Relaxed structures from a DFT study of the asymmetric 96° grain boundary (1 1 -3)/(-1 2 0) in C54 TiSi2

They can include metastable forms and reference structures, such as a clean host or a free molecule. Learned potentials proposed many of the starting structures, and made any amorphous part.

A form of the boundary (168 Si and 84 Ti atoms), relaxed in r2SCAN:
252
Lattice="7.6103 0 -0.005 -2.051 14.1141 -0.0021 -2.7619 -3.9329 33.4134" pbc="T T T"
Ti 1.177 1.99 0.288
Ti 0.499 6.69 0.287
Ti -0.179 11.404 0.317
Si 4.942 0.208 0.499
Si 4.252 4.92 0.481
Si 3.584 9.619 0.52
Si -0.304 4.184 1.039
Si -0.973 8.89 1.1
Si -1.673 13.601 1.082
Si 3.51 2.327 1.244
Si 2.835 7.046 1.255
Si 2.16 11.743 1.266
Si 6.553 1.606 1.821
Si 5.879 6.301 1.828
Si 5.204 11.017 1.869
Ti 2.705 -0.173 2.039
Ti 2.022 4.529 2.028
Ti 1.36 9.243 2.071
Ti 5.054 3.801 2.622
Ti 3.717 13.222 2.632
Ti 4.402 8.505 2.655
Si 0.538 6.755 2.825
Si 1.225 2.022 2.857
Si -0.139 11.437 2.861
Si 4.246 1.299 3.44
Si 3.593 6.016 3.402
Si 2.927 10.711 3.446
Si -0.217 4.183 3.511
Si -0.858 8.868 3.608
Si -1.566 13.606 3.607
Si 1.495 12.843 4.147
Si 2.858 3.413 4.165
Si 2.196 8.119 4.222
Ti 6.575 1.632 4.344
Ti 5.926 6.365 4.371
Ti 5.254 11.032 4.437
Ti 1.346 5.622 4.941
Ti 0.688 10.357 5.04
Ti 2.001 0.963 5.124
Si 5.101 3.82 5.192
Si 4.479 8.538 5.222
Si 3.741 13.184 5.169
Si 0.541 3.213 5.626
Si -0.749 12.509 5.661
Si -0.073 7.848 5.76
Si 3.752 5.904 5.915
Si 4.459 1.247 5.961
Si 3.025 10.69 5.997
Si -0.887 5.172 6.399
Si -0.374 0.467 6.46
Si -1.428 9.867 6.585
Ti 2.965 3.525 6.723
Ti 1.628 12.891 6.65
Ti 2.312 8.011 6.778
Ti 6.123 2.717 7.364
Si 1.323 5.547 7.418
Ti 5.341 7.374 7.405
Ti 4.708 12.152 7.488
Si 1.096 1.989 7.62
Si 0.419 11.006 7.727
Si 1.544 -0.534 7.79
Si 4.017 9.583 7.88
Si 0.127 7.643 8.267
Ti 3.415 1.181 8.37
Si 5.985 0.373 8.47
Si 3.533 5.825 8.498
Si -0.975 4.991 8.795
Si 1.541 9.372 8.9
Si 2.473 12.666 9.023
Si 4.358 3.535 9.067
Ti 1.482 3.807 9.3
Ti -1.327 9.637 9.282
Si 1.567 6.296 9.851
Si 4.01 10.903 9.932
Si -1.258 12.157 9.869
Ti 0.713 0.706 9.978
Ti 3.532 8.05 9.98
Si -1.729 7.055 10.23
Si 3.056 -0.211 10.496
Si 2.891 2.284 10.742
Ti 5.283 1.297 10.763
Ti 0.511 8.253 10.962
Si 0.305 10.758 11.177
Si -0.102 2.786 11.265
Si 5.289 3.792 11.266
Ti -0.182 5.338 11.564
Si 2.549 9.765 11.584
Ti 2.541 12.31 11.669
Si 2.216 4.393 11.862
Si -0.779 -0.189 12.1
Si -2.692 11.516 12.125
Si 2.139 6.856 12.237
Ti 1.573 -1.252 12.37
Ti 4.434 5.862 12.407
Si 1.504 1.277 12.603
Si 4.38 8.401 12.595
Si 3.809 0.256 12.968
Si -1.011 7.325 12.967
Ti 3.728 2.802 13.17
Ti -1.096 9.859 13.247
Si -1.531 1.827 13.389
Si 1.228 8.861 13.515
Si -1.643 4.326 13.764
Si 1.089 11.365 13.777
Ti 0.69 3.318 13.905
Ti 3.459 10.357 13.99
Si 5.447 -1.215 14.205
Si 0.617 5.852 14.222
Si 2.905 4.814 14.525
Si -1.922 11.864 14.605
Ti 0.016 0.297 14.72
Ti 2.842 7.346 14.767
Si 2.359 -0.694 14.992
Si 5.175 6.362 14.982
Si 2.243 1.807 15.271
Si -2.579 8.839 15.328
Ti 4.586 0.802 15.511
Ti -0.242 7.847 15.554
Si 4.518 3.335 15.758
Si -0.3 10.376 15.806
Si -0.809 2.303 16.049
Si 1.983 9.349 16.118
Ti -0.891 4.835 16.324
Ti 1.891 11.896 16.304
Si 1.445 3.84 16.536
Si 4.236 10.889 16.56
Si -1.461 -0.716 16.851
Si 1.33 6.333 16.875
Ti 0.884 -1.723 17.106
Ti 3.667 5.338 17.087
Si 0.792 0.824 17.292
Si 3.585 7.87 17.362
Si 3.076 -0.204 17.605
Si -1.743 6.837 17.652
Ti 3.017 2.326 17.857
Ti -1.81 9.371 17.899
Si 5.354 1.334 18.082
Si 0.532 8.366 18.14
Si 5.211 3.811 18.424
Si 0.417 10.867 18.419
Ti -0.067 2.827 18.644
Ti 2.76 9.876 18.69
Si 4.698 -1.692 18.806
Si -0.13 5.359 18.886
Si 2.158 4.321 19.189
Si -2.672 11.388 19.206
Ti -0.684 -0.185 19.421
Ti 2.085 6.855 19.505
Si 1.687 -1.192 19.634
Si 4.419 5.847 19.647
Si 1.547 1.312 19.895
Si 4.307 8.346 20.022
Ti 3.871 0.313 20.164
Ti -0.953 7.37 20.241
Si 3.787 2.848 20.444
Si -1.034 9.917 20.442
Si -1.604 1.771 20.816
Si 1.272 8.896 20.807
Ti -1.659 4.31 21.003
Ti 1.202 11.425 21.041
Si 0.636 3.317 21.173
Si 5.467 -1.343 21.286
Si 3.555 10.362 21.311
Si 0.559 5.78 21.549
Ti 0.235 -2.137 21.742
Si 0.226 0.408 21.827
Ti 2.957 4.835 21.847
Si -2.514 6.381 22.145
Si 2.877 7.387 22.146
Si 2.47 -0.585 22.234
Ti 2.265 1.92 22.448
Ti -2.507 8.876 22.648
Si -0.116 7.889 22.669
Si -0.28 10.384 22.915
Si 4.504 3.118 23.18
Ti -0.756 2.123 23.431
Ti 2.063 9.467 23.432
Si 4.034 -1.984 23.542
Si -1.235 -0.73 23.479
Si 1.208 3.877 23.56
Ti 4.102 0.536 24.128
Ti 1.293 6.366 24.11
Si -1.582 6.638 24.344
Si 0.302 -2.493 24.387
Si 1.234 0.801 24.51
Si 3.751 5.182 24.616
Si -0.758 4.348 24.913
Si -3.209 9.8 24.941
Ti -0.64 8.992 25.04
Si 2.648 2.53 25.144
Si -1.242 0.59 25.531
Si 1.232 10.706 25.621
Si 2.356 -0.833 25.684
Si 1.679 8.184 25.791
Ti -1.933 -1.979 25.922
Ti -2.565 2.799 26.005
Si 1.452 4.626 25.993
Ti -3.347 7.456 26.047
Ti 0.463 2.162 26.632
Ti -0.189 6.648 26.687
Ti 1.147 -2.718 26.76
Si 4.204 0.305 26.825
Si 3.662 5.001 27.011
Si 3.149 9.706 26.951
Si -0.249 -0.517 27.413
Si -1.684 8.926 27.45
Si -0.977 4.269 27.496
Si 3.525 -2.336 27.75
Si 2.848 2.325 27.65
Si 2.234 6.96 27.785
Si -0.966 -3.011 28.241
Si -1.703 1.635 28.189
Si -2.325 6.353 28.218
Ti 0.774 9.21 28.287
Ti 2.087 -0.184 28.37
Ti 1.429 4.551 28.47
Ti -2.478 -0.859 28.974
Ti -3.15 3.808 29.04
Ti -3.8 8.541 29.067
Si 0.579 2.054 29.188
Si -0.083 6.76 29.246
Si 1.281 -2.67 29.264
Si 4.341 -3.433 29.803
Si 3.633 1.304 29.803
Si 2.992 5.99 29.9
Si -0.152 -0.538 29.965
Si -0.818 4.157 30.009
Si -1.47 8.874 29.971
Si 2.914 -1.264 30.55
Si 2.237 3.418 30.586
Si 1.55 8.151 30.554
Ti -0.942 -3.049 30.778
Ti -1.627 1.668 30.756
Ti -2.279 6.372 30.788
Ti 1.415 0.93 31.34
Ti 0.754 5.643 31.383
Ti 0.07 10.345 31.371
Si -2.428 -0.844 31.542
Si -3.103 3.872 31.583
Si -3.778 8.567 31.589
Si 0.615 -1.57 32.145
Si -0.06 3.127 32.156
Si -0.735 7.846 32.167
Si 4.448 -3.428 32.328
Si 3.748 1.283 32.311
Si 3.08 5.989 32.372
Si -0.808 0.554 32.891
Si -1.477 5.253 32.93
Si -2.167 9.965 32.912
Ti 2.954 -1.231 33.094
Ti 2.277 3.483 33.123
Ti 1.598 8.183 33.122

A form of the boundary (168 Si and 84 Ti atoms), relaxed in r2SCAN:
252
Lattice="7.6103 0 -0.0089 -2.051 14.1141 0.0049 -2.7453 -3.9492 33.414" pbc="T T T"
Ti 1.177 1.99 0.288
Ti 0.499 6.69 0.287
Ti -0.179 11.404 0.317
Si 4.942 0.208 0.499
Si 4.252 4.919 0.481
Si 3.584 9.619 0.519
Si -0.304 4.184 1.039
Si -0.973 8.89 1.1
Si -1.673 13.601 1.082
Si 3.51 2.327 1.244
Si 2.835 7.046 1.255
Si 2.16 11.743 1.265
Si 6.553 1.606 1.821
Si 5.879 6.301 1.828
Si 5.203 11.017 1.869
Ti 2.705 -0.173 2.039
Ti 2.021 4.529 2.028
Ti 1.36 9.243 2.071
Ti 5.054 3.801 2.622
Ti 3.717 13.222 2.632
Ti 4.402 8.505 2.655
Si 0.538 6.755 2.825
Si 1.225 2.022 2.857
Si -0.139 11.436 2.861
Si 4.246 1.299 3.44
Si 3.593 6.016 3.402
Si 2.927 10.711 3.446
Si -0.217 4.183 3.511
Si -0.858 8.868 3.608
Si -1.566 13.606 3.607
Si 1.495 12.842 4.147
Si 2.858 3.413 4.165
Si 2.196 8.119 4.222
Ti 6.575 1.632 4.344
Ti 5.926 6.364 4.371
Ti 5.254 11.032 4.436
Ti 1.346 5.622 4.941
Ti 0.689 10.356 5.04
Ti 2.001 0.963 5.124
Si 5.1 3.821 5.192
Si 4.479 8.538 5.222
Si 3.741 13.185 5.169
Si 0.541 3.213 5.626
Si -0.749 12.509 5.66
Si -0.072 7.848 5.76
Si 3.752 5.904 5.915
Si 4.459 1.247 5.961
Si 3.025 10.69 5.997
Si -0.887 5.173 6.4
Si -0.374 0.467 6.46
Si -1.428 9.867 6.585
Ti 2.964 3.524 6.723
Ti 1.628 12.891 6.65
Ti 2.312 8.011 6.778
Ti 6.122 2.717 7.363
Si 1.323 5.547 7.418
Ti 5.341 7.374 7.405
Ti 4.708 12.152 7.489
Si 1.096 1.988 7.62
Si 0.421 11.004 7.725
Si 1.543 -0.534 7.79
Si 4.017 9.583 7.88
Si 0.128 7.643 8.267
Ti 3.415 1.181 8.37
Si 5.984 0.373 8.47
Si 3.533 5.826 8.498
Si -0.976 4.99 8.796
Si 1.542 9.372 8.901
Si 2.474 12.666 9.024
Si 4.358 3.536 9.067
Ti 1.482 3.807 9.301
Ti -1.326 9.636 9.281
Si 1.567 6.296 9.851
Si 4.01 10.903 9.933
Si -1.258 12.156 9.87
Ti 0.712 0.705 9.978
Ti 3.532 8.049 9.98
Si -1.729 7.055 10.23
Si 3.055 -0.212 10.496
Si 2.891 2.283 10.742
Ti 5.283 1.296 10.764
Ti 0.511 8.252 10.963
Si 0.305 10.757 11.177
Si -0.102 2.785 11.265
Si 5.289 3.791 11.266
Ti -0.182 5.337 11.564
Si 2.549 9.764 11.585
Ti 2.54 12.309 11.669
Si 2.216 4.393 11.863
Si -0.779 -0.19 12.1
Si -2.692 11.515 12.126
Si 2.139 6.855 12.237
Ti 1.573 -1.253 12.371
Ti 4.434 5.862 12.408
Si 1.504 1.277 12.604
Si 4.38 8.401 12.595
Si 3.81 0.255 12.969
Si -1.011 7.324 12.967
Ti 3.728 2.802 13.17
Ti -1.096 9.859 13.248
Si -1.531 1.827 13.389
Si 1.228 8.86 13.516
Si -1.643 4.325 13.764
Si 1.088 11.364 13.777
Ti 0.69 3.318 13.906
Ti 3.459 10.357 13.991
Si 5.446 -1.216 14.206
Si 0.617 5.851 14.222
Si 2.905 4.813 14.526
Si -1.923 11.863 14.605
Ti 0.016 0.296 14.721
Ti 2.842 7.345 14.767
Si 2.359 -0.695 14.992
Si 5.175 6.361 14.979
Si 2.243 1.806 15.271
Si -2.579 8.838 15.329
Ti 4.586 0.801 15.512
Ti -0.242 7.846 15.554
Si 4.518 3.334 15.759
Si -0.301 10.375 15.807
Si -0.81 2.302 16.049
Si 1.983 9.348 16.119
Ti -0.891 4.834 16.324
Ti 1.891 11.895 16.305
Si 1.445 3.839 16.536
Si 4.236 10.888 16.561
Si -1.461 -0.717 16.851
Si 1.33 6.332 16.875
Ti 0.884 -1.724 17.107
Ti 3.666 5.337 17.087
Si 0.792 0.823 17.293
Si 3.584 7.869 17.362
Si 3.076 -0.205 17.605
Si -1.743 6.836 17.653
Ti 3.017 2.325 17.857
Ti -1.811 9.37 17.9
Si 5.354 1.333 18.082
Si 0.532 8.365 18.14
Si 5.211 3.81 18.424
Si 0.416 10.866 18.419
Ti -0.067 2.826 18.644
Ti 2.759 9.875 18.691
Si 4.698 -1.693 18.806
Si -0.13 5.358 18.886
Si 2.158 4.32 19.19
Si -2.671 11.387 19.206
Ti -0.684 -0.186 19.421
Ti 2.085 6.853 19.506
Si 1.687 -1.193 19.635
Si 4.418 5.846 19.647
Si 1.547 1.31 19.896
Si 4.306 8.344 20.022
Ti 3.871 0.312 20.164
Ti -0.953 7.369 20.241
Si 3.786 2.847 20.444
Si -1.035 9.916 20.443
Si -1.605 1.77 20.816
Si 1.271 8.894 20.808
Ti -1.659 4.309 21.003
Ti 1.202 11.424 21.041
Si 0.636 3.315 21.174
Si 5.467 -1.344 21.286
Si 3.554 10.361 21.311
Si 0.559 5.778 21.549
Ti 0.235 -2.138 21.742
Si 0.226 0.407 21.827
Ti 2.957 4.833 21.847
Si -2.514 6.379 22.145
Si 2.877 7.386 22.146
Si 2.47 -0.586 22.235
Ti 2.264 1.919 22.449
Ti -2.508 8.874 22.648
Si -0.116 7.887 22.67
Si -0.28 10.382 22.915
Si 4.504 3.116 23.181
Ti -0.757 2.121 23.431
Ti 2.063 9.466 23.433
Si 4.033 -1.985 23.542
Si -1.235 -0.732 23.478
Si 1.208 3.875 23.561
Ti 4.101 0.535 24.13
Ti 1.293 6.364 24.111
Si -1.583 6.635 24.345
Si 0.301 -2.495 24.388
Si 1.233 0.798 24.51
Si 3.751 5.181 24.615
Si -0.758 4.344 24.914
Si -3.209 9.798 24.942
Ti -0.64 8.99 25.041
Si 2.647 2.528 25.144
Si -1.243 0.588 25.531
Si 1.232 10.705 25.622
Si 2.354 -0.833 25.687
Si 1.679 8.183 25.791
Ti -1.933 -1.981 25.922
Ti -2.566 2.796 26.006
Si 1.452 4.624 25.993
Ti -3.347 7.454 26.048
Ti 0.463 2.159 26.633
Ti -0.189 6.646 26.688
Ti 1.147 -2.72 26.761
Si 4.203 0.303 26.826
Si 3.662 4.998 27.011
Si 3.149 9.704 26.952
Si -0.25 -0.519 27.414
Si -0.977 4.267 27.497
Si -1.684 8.924 27.451
Si 2.847 2.323 27.651
Si 3.524 -2.338 27.751
Si 2.234 6.958 27.786
Si -0.966 -3.014 28.242
Si -1.704 1.632 28.19
Si -2.325 6.35 28.219
Ti 0.774 9.208 28.287
Ti 2.086 -0.185 28.372
Ti 1.429 4.549 28.471
Ti -2.479 -0.861 28.975
Ti -3.151 3.806 29.04
Ti -3.8 8.539 29.067
Si 0.579 2.052 29.189
Si -0.083 6.758 29.246
Si 1.28 -2.671 29.265
Si 4.341 -3.436 29.804
Si 3.633 1.303 29.804
Si 2.992 5.988 29.901
Si -0.152 -0.54 29.966
Si -0.818 4.155 30.009
Si -1.471 8.872 29.972
Si 2.914 -1.266 30.551
Si 2.237 3.416 30.586
Si 1.55 8.149 30.554
Ti -0.942 -3.051 30.779
Ti -1.627 1.666 30.756
Ti -2.279 6.37 30.789
Ti 1.415 0.928 31.341
Ti 0.753 5.641 31.383
Ti 0.07 10.343 31.372
Si -2.429 -0.846 31.543
Si -3.104 3.87 31.584
Si -3.778 8.565 31.59
Si 0.615 -1.572 32.146
Si -0.06 3.125 32.156
Si -0.735 7.843 32.168
Si 4.448 -3.43 32.329
Si 3.748 1.281 32.311
Si 3.079 5.987 32.373
Si -0.809 0.552 32.892
Si -1.477 5.251 32.93
Si -2.167 9.963 32.913
Ti 2.954 -1.233 33.095
Ti 2.276 3.481 33.124
Ti 1.598 8.181 33.123

A form of the boundary (168 Si and 84 Ti atoms), relaxed in r2SCAN:
252
Lattice="7.6103 0 -0.0021 -2.051 14.1141 -0.0006 -2.5755 -3.6451 33.3023" pbc="T T T"
Ti 1.181 1.99 0.292
Ti 0.499 6.692 0.292
Ti -0.18 11.403 0.317
Si 4.942 0.205 0.5
Si 4.256 4.919 0.478
Si 3.583 9.616 0.52
Si -0.302 4.186 1.036
Si -0.977 8.892 1.104
Si -1.673 13.598 1.082
Si 3.512 2.326 1.241
Si 2.838 7.047 1.255
Si 2.158 11.737 1.262
Si 6.558 1.604 1.815
Si 5.881 6.301 1.831
Si 5.201 11.016 1.856
Ti 2.704 -0.177 2.043
Ti 2.025 4.528 2.023
Ti 1.352 9.237 2.077
Ti 5.059 3.799 2.616
Ti 3.709 13.211 2.642
Ti 4.399 8.508 2.66
Si 0.536 6.764 2.829
Si 1.233 2.014 2.86
Si -0.138 11.432 2.867
Si 4.25 1.297 3.443
Si 3.599 6.017 3.394
Si 2.903 10.7 3.446
Si -0.216 4.186 3.5
Si -0.854 8.87 3.614
Si -1.569 13.608 3.586
Si 2.874 3.415 4.154
Si 2.191 8.111 4.245
Si 1.488 12.843 4.159
Ti 6.584 1.635 4.331
Ti 5.935 6.389 4.383
Ti 5.224 11.034 4.401
Ti 1.374 5.612 4.908
Ti 2.017 0.931 5.136
Ti 0.689 10.338 5.07
Si 5.13 3.829 5.182
Si 4.43 8.524 5.224
Si 3.707 13.172 5.185
Si 0.57 3.201 5.596
Si -0.744 12.479 5.628
Si -0.009 7.812 5.779
Si 3.747 5.925 5.918
Si 4.487 1.209 5.956
Si 3.02 10.638 6.052
Si -0.362 0.465 6.409
Si -0.825 5.178 6.362
Si -1.54 9.858 6.511
Ti 3.001 3.554 6.696
Ti 1.593 12.814 6.688
Ti 2.321 8.033 6.868
Ti 6.169 2.704 7.327
Si 1.387 5.563 7.34
Ti 5.411 7.36 7.356
Ti 4.767 12.102 7.419
Si 1.137 2.11 7.643
Si 1.554 -0.314 7.742
Si -0.185 11.319 7.818
Si 4.159 9.505 7.898
Si 0.092 8.577 8.155
Ti 3.52 1.272 8.347
Si 3.654 5.838 8.508
Si 6.359 0.434 8.578
Si -0.869 4.99 8.712
Ti 1.992 10.502 8.787
Si 4.485 3.593 9.04
Si 2.607 13.041 9.032
Ti 1.598 3.971 9.294
Si 1.612 6.62 9.483
Si 4.304 11.019 9.85
Si -1.293 12.48 9.773
Si -1.512 7.127 9.927
Ti 0.889 0.963 10.012
Ti 3.717 8.089 9.977
Si 3.16 0 10.528
Ti 5.404 1.454 10.73
Si 3.012 2.453 10.728
Ti 0.59 8.466 10.838
Si -1.762 9.397 10.812
Si 0.417 11.021 10.94
Si 5.415 3.973 11.224
Si 0.014 2.979 11.276
Ti -0.027 5.541 11.408
Si 2.62 9.89 11.447
Ti 2.679 12.444 11.591
Si 2.318 4.563 11.843
Si -0.668 -0.041 12.062
Si 2.238 7.007 12.09
Si -2.577 11.624 12.085
Ti 1.672 -1.106 12.295
Ti 4.53 6.014 12.374
Si 1.627 1.438 12.583
Si 4.423 8.532 12.596
Si 3.929 0.406 12.936
Si -0.894 7.453 12.905
Ti 3.845 2.963 13.135
Ti -0.986 10.018 13.167
Si -1.412 1.982 13.345
Si 1.329 9.007 13.4
Si -1.539 4.481 13.726
Si 1.184 11.517 13.699
Ti 0.792 3.463 13.888
Ti 3.526 10.511 13.94
Si 5.551 -1.072 14.158
Si 0.721 5.999 14.156
Si 2.998 4.97 14.476
Si -1.831 12.009 14.554
Ti 0.125 0.442 14.675
Ti 2.927 7.503 14.697
Si 2.46 -0.551 14.946
Si 5.258 6.515 14.946
Si 2.353 1.954 15.238
Si -2.488 8.997 15.274
Ti 4.692 0.946 15.464
Ti -0.151 7.987 15.484
Si 4.627 3.486 15.706
Si -0.21 10.522 15.739
Si -0.703 2.448 16.014
Si 2.07 9.497 16.047
Ti 1.99 12.041 16.242
Ti -0.785 4.986 16.261
Si 1.551 3.985 16.489
Si 4.331 11.036 16.503
Si -1.356 -0.57 16.798
Si 1.424 6.481 16.812
Ti 3.759 5.481 17.04
Ti 0.985 -1.575 17.06
Si 0.905 0.969 17.254
Si 3.678 8.018 17.288
Si 3.185 -0.056 17.562
Si -1.652 6.98 17.595
Ti 3.126 2.48 17.818
Ti -1.717 9.52 17.837
Si 5.463 1.47 18.028
Si 0.622 8.513 18.063
Si -2.284 3.951 18.356
Si 0.514 11.017 18.355
Ti 0.048 2.963 18.605
Ti 2.85 10.024 18.626
Si 4.806 -1.543 18.747
Si -0.023 5.496 18.825
Si 2.254 4.467 19.145
Si -2.576 11.538 19.143
Ti -0.552 -0.045 19.361
Ti 2.183 7.003 19.413
Si 1.791 -1.051 19.602
Si 4.513 5.985 19.575
Si 1.646 1.459 19.901
Si 4.387 8.484 19.956
Ti 3.961 0.448 20.134
Ti -0.871 7.503 20.166
Si 3.869 3.014 20.396
Si -0.954 10.061 20.366
Si -1.449 1.935 20.706
Si 1.348 9.028 20.718
Ti -1.555 4.452 20.928
Ti 1.303 11.572 21.006
Si 5.552 -1.157 21.216
Si 0.737 3.459 21.211
Si 3.643 10.507 21.239
Si 0.657 5.904 21.459
Ti 0.296 -1.978 21.71
Si 0.355 0.577 21.854
Ti 3.002 4.926 21.894
Si 2.961 7.487 22.025
Si -2.44 6.493 22.078
Si 2.558 -0.555 22.361
Si 4.737 1.069 22.489
Ti 2.385 2 22.464
Si -0.037 8.013 22.573
Ti -2.429 9.012 22.571
Si -0.185 10.466 22.773
Ti -0.742 2.377 23.325
Ti 2.086 9.503 23.29
Si 4.487 3.34 23.375
Si 4.268 -2.013 23.528
Si -1.329 -0.553 23.452
Si 1.363 3.847 23.818
Ti 1.377 6.495 24.008
Si 0.368 -2.575 24.269
Si -1.51 6.873 24.261
Ti 0.983 -0.035 24.515
Si 3.844 5.476 24.589
Si -3.384 10.032 24.724
Si -0.679 4.629 24.793
Ti -0.545 9.194 24.955
Si 2.883 1.889 25.146
Si -1.184 0.961 25.403
Si 3.16 -0.852 25.483
Si 1.421 10.78 25.559
Si 1.838 8.356 25.658
Ti -1.792 -1.636 25.882
Ti -2.436 3.106 25.945
Si 1.588 4.903 25.962
Ti -3.194 7.762 25.975
Ti 0.654 2.433 26.433
Ti 1.382 -2.347 26.613
Ti -0.026 6.912 26.605
Si 4.515 0.609 26.79
Si 3.8 5.288 26.939
Si 3.337 10.001 26.892
Si -0.045 -0.172 27.25
Si -1.512 9.257 27.345
Si -0.772 4.541 27.383
Si 2.984 2.654 27.523
Si 3.719 -2.012 27.674
Si 2.404 7.265 27.705
Si -0.733 -2.705 28.116
Si -1.455 1.943 28.077
Si -2.155 6.638 28.119
Ti 2.286 0.128 28.231
Ti 0.957 9.536 28.165
Ti 1.601 4.855 28.393
Ti -2.249 -0.568 28.9
Ti -2.96 4.078 28.919
Ti -3.609 8.832 28.97
Si 1.487 -2.376 29.143
Si 0.784 2.355 29.056
Si 0.101 7.052 29.147
Si 4.544 -3.142 29.715
Si 3.829 1.596 29.687
Si 3.191 6.28 29.801
Si 0.072 -0.234 29.855
Si -0.624 4.449 29.907
Si -1.275 9.169 29.858
Si 3.113 -0.966 30.434
Si 1.742 8.452 30.441
Si 2.439 3.703 30.472
Ti -1.424 1.958 30.641
Ti -0.734 -2.745 30.66
Ti -2.084 6.668 30.686
Ti 1.623 1.23 31.224
Ti 0.95 5.938 31.278
Ti 0.271 10.643 31.258
Si -2.227 -0.55 31.445
Si -2.906 4.165 31.471
Si -3.583 8.863 31.487
Si 0.817 -1.27 32.039
Si 0.137 3.42 32.046
Si -0.537 8.141 32.06
Si 4.648 -3.131 32.22
Si 3.952 1.575 32.198
Si 3.277 6.28 32.265
Si -0.608 0.85 32.781
Si -1.281 5.548 32.823
Si -1.967 10.261 32.801
Ti 3.154 -0.937 32.984
Ti 2.476 3.774 33.009
Ti 1.794 8.476 33.009
